Relaxed structures: MgCu4P2

Films of MgCu4P2 with (001) faces were cut to different thicknesses. Each has the bulk's composition, and bare surfaces. Indices refer to the conventional cell of the ordered crystal (P42/mnm). The in-plane lattice was held at the bulk's, and all atoms relaxed.

MgCu4P2 (P42/mnm), relaxed in PBEsol:
{"group": "P4_2/mnm", "cell": {"a": 7.085, "c": 3.716}, "sites": [["Cu", "8i", 0.0768, 0.3287, 0.5], ["Mg", "2a", 0, 0, 0], ["P", "4f", 0.2279, 0.7721, 0.5]]}

The (001) surface of MgCu4P2 (P42/mnm), 3.7 Å film, relaxed in r2SCAN:
14
Lattice="7.114 0 0 0 7.114 0 0 0 14.8578" pbc="T T F"
Mg 0 0 5.622
P 1.703 1.703 6.054
P 5.411 5.411 6.054
Cu 3.578 1.729 7.263
Cu 5.385 3.536 7.263
Cu 1.729 3.578 7.263
Cu 3.536 5.385 7.263
Cu 1.828 0.021 7.594
Cu 0.021 1.828 7.594
Cu 7.093 5.286 7.594
Cu 5.286 7.093 7.594
P 5.26 1.854 8.804
P 1.854 5.26 8.804
Mg 3.557 3.557 9.236

The (001) surface of MgCu4P2 (P42/mnm), 3.7 Å film, relaxed in PBEsol:
14
Lattice="7.0847 0 0 0 7.0847 0 0 0 14.8578" pbc="T T F"
Mg 0 0 5.628
P 1.709 1.709 6.054
P 5.376 5.376 6.054
Cu 3.569 1.721 7.268
Cu 5.363 3.515 7.268
Cu 1.721 3.569 7.268
Cu 3.515 5.363 7.268
Cu 1.821 0.027 7.59
Cu 0.027 1.821 7.59
Cu 7.058 5.264 7.59
Cu 5.264 7.058 7.59
P 5.251 1.834 8.804
P 1.834 5.251 8.804
Mg 3.542 3.542 9.229

The (001) surface of MgCu4P2 (P42/mnm), 5.6 Å film, relaxed in r2SCAN:
21
Lattice="7.114 0 0 0 7.114 0 0 0 16.7156" pbc="T T F"
P 1.761 1.761 6.23
P 5.353 5.353 6.23
Mg 0 0 6.596
Cu 3.893 1.345 6.785
Cu 5.769 3.221 6.785
Cu 1.345 3.893 6.785
Cu 3.221 5.769 6.785
Cu 2.22 0.548 8.358
P 5.505 1.609 8.358
Cu 0.548 2.22 8.358
Mg 3.557 3.557 8.358
Cu 6.566 4.894 8.358
P 1.609 5.505 8.358
Cu 4.894 6.566 8.358
Cu 3.893 1.345 9.931
Cu 5.769 3.221 9.931
Cu 1.345 3.893 9.931
Cu 3.221 5.769 9.931
Mg 0 0 10.12
P 1.761 1.761 10.485
P 5.353 5.353 10.485

The (001) surface of MgCu4P2 (P42/mnm), 5.6 Å film, relaxed in PBEsol:
21
Lattice="7.0847 0 0 0 7.0847 0 0 0 16.7156" pbc="T T F"
P 1.77 1.77 6.248
P 5.315 5.315 6.248
Mg 0 0 6.602
Cu 3.898 1.322 6.784
Cu 5.763 3.187 6.784
Cu 1.322 3.898 6.784
Cu 3.187 5.763 6.784
Cu 2.223 0.555 8.358
P 5.496 1.588 8.358
Cu 0.555 2.223 8.358
Mg 3.542 3.542 8.358
Cu 6.53 4.861 8.358
P 1.588 5.496 8.358
Cu 4.861 6.53 8.358
Cu 3.898 1.322 9.932
Cu 5.763 3.187 9.932
Cu 1.322 3.898 9.932
Cu 3.187 5.763 9.932
Mg 0 0 10.114
P 1.77 1.77 10.468
P 5.315 5.315 10.468

The (001) surface of MgCu4P2 (P42/mnm), 7.4 Å film, relaxed in r2SCAN:
28
Lattice="7.114 0 0 0 7.114 0 0 0 18.5734" pbc="T T F"
P 1.759 1.759 6.323
P 5.355 5.355 6.323
Mg 0 0 6.669
Cu 3.91 1.364 6.733
Cu 5.75 3.204 6.733
Cu 1.364 3.91 6.733
Cu 3.204 5.75 6.733
P 5.497 1.617 8.289
P 1.617 5.497 8.289
Cu 2.295 0.559 8.411
Cu 0.559 2.295 8.411
Mg 3.557 3.557 8.379
Cu 6.555 4.819 8.411
Cu 4.819 6.555 8.411
Mg 0 0 10.194
Cu 4.116 1.262 10.162
Cu 5.852 2.998 10.162
Cu 1.262 4.116 10.162
Cu 2.998 5.852 10.162
P 1.94 1.94 10.284
P 5.174 5.174 10.284
Cu 2.193 0.353 11.841
Cu 0.353 2.193 11.841
Cu 6.761 4.921 11.841
Cu 4.921 6.761 11.841
Mg 3.557 3.557 11.904
P 5.316 1.798 12.251
P 1.798 5.316 12.251

The (001) surface of MgCu4P2 (P42/mnm), 7.4 Å film, relaxed in PBEsol:
28
Lattice="7.0847 0 0 0 7.0847 0 0 0 18.5734" pbc="T T F"
P 1.766 1.766 6.352
P 5.319 5.319 6.352
Mg 0 0 6.68
Cu 3.915 1.33 6.737
Cu 5.754 3.169 6.737
Cu 1.33 3.915 6.737
Cu 3.169 5.754 6.737
P 5.485 1.6 8.3
P 1.6 5.485 8.3
Cu 2.293 0.563 8.421
Cu 0.563 2.293 8.421
Mg 3.542 3.542 8.354
Cu 6.521 4.792 8.421
Cu 4.792 6.521 8.421
Mg 0 0 10.219
Cu 4.106 1.25 10.153
Cu 5.835 2.979 10.153
Cu 1.25 4.106 10.153
Cu 2.979 5.835 10.153
P 1.943 1.943 10.273
P 5.142 5.142 10.273
Cu 2.212 0.373 11.836
Cu 0.373 2.212 11.836
Cu 6.712 4.873 11.836
Cu 4.873 6.712 11.836
Mg 3.542 3.542 11.893
P 5.308 1.777 12.222
P 1.777 5.308 12.222

The (001) surface of MgCu4P2 (P42/mnm), 9.3 Å film, relaxed in r2SCAN:
35
Lattice="7.114 0 0 0 7.114 0 0 0 20.4312" pbc="T T F"
P 1.763 1.763 6.264
P 5.351 5.351 6.264
Mg 0 0 6.648
Cu 3.9 1.406 6.767
Cu 5.708 3.214 6.767
Cu 1.406 3.9 6.767
Cu 3.214 5.708 6.767
P 5.513 1.601 8.324
P 1.601 5.513 8.324
Cu 2.286 0.55 8.375
Cu 0.55 2.286 8.375
Cu 6.564 4.828 8.375
Cu 4.828 6.564 8.375
Mg 3.557 3.557 8.492
Mg 0 0 10.216
Cu 4.12 1.201 10.216
P 1.944 1.944 10.216
Cu 5.913 2.994 10.216
Cu 1.201 4.12 10.216
P 5.17 5.17 10.216
Cu 2.994 5.913 10.216
Mg 3.557 3.557 11.939
Cu 2.286 0.55 12.056
P 5.513 1.601 12.108
Cu 0.55 2.286 12.056
Cu 6.564 4.828 12.056
P 1.601 5.513 12.108
Cu 4.828 6.564 12.056
Cu 3.9 1.406 13.664
Cu 5.708 3.214 13.664
Cu 1.406 3.9 13.664
Cu 3.214 5.708 13.664
Mg 0 0 13.784
P 1.763 1.763 14.168
P 5.351 5.351 14.168

The (001) surface of MgCu4P2 (P42/mnm), 9.3 Å film, relaxed in PBEsol:
35
Lattice="7.0847 0 0 0 7.0847 0 0 0 20.4312" pbc="T T F"
P 1.77 1.77 6.302
P 5.315 5.315 6.302
Mg 0 0 6.669
Cu 3.906 1.363 6.776
Cu 5.721 3.179 6.776
Cu 1.363 3.906 6.776
Cu 3.179 5.721 6.776
P 5.497 1.587 8.342
P 1.587 5.497 8.342
Cu 2.286 0.555 8.395
Cu 0.555 2.286 8.395
Cu 6.53 4.799 8.395
Cu 4.799 6.53 8.395
Mg 3.542 3.542 8.462
Mg 0 0 10.216
Cu 4.108 1.192 10.216
P 1.948 1.948 10.216
Cu 5.893 2.977 10.216
Cu 1.192 4.108 10.216
P 5.137 5.137 10.216
Cu 2.977 5.893 10.216
Cu 2.286 0.555 12.036
Cu 0.555 2.286 12.036
Mg 3.542 3.542 11.97
Cu 6.53 4.799 12.036
Cu 4.799 6.53 12.036
P 5.497 1.587 12.089
P 1.587 5.497 12.089
Cu 3.906 1.363 13.656
Cu 5.721 3.179 13.656
Cu 1.363 3.906 13.656
Cu 3.179 5.721 13.656
Mg 0 0 13.762
P 1.77 1.77 14.129
P 5.315 5.315 14.129
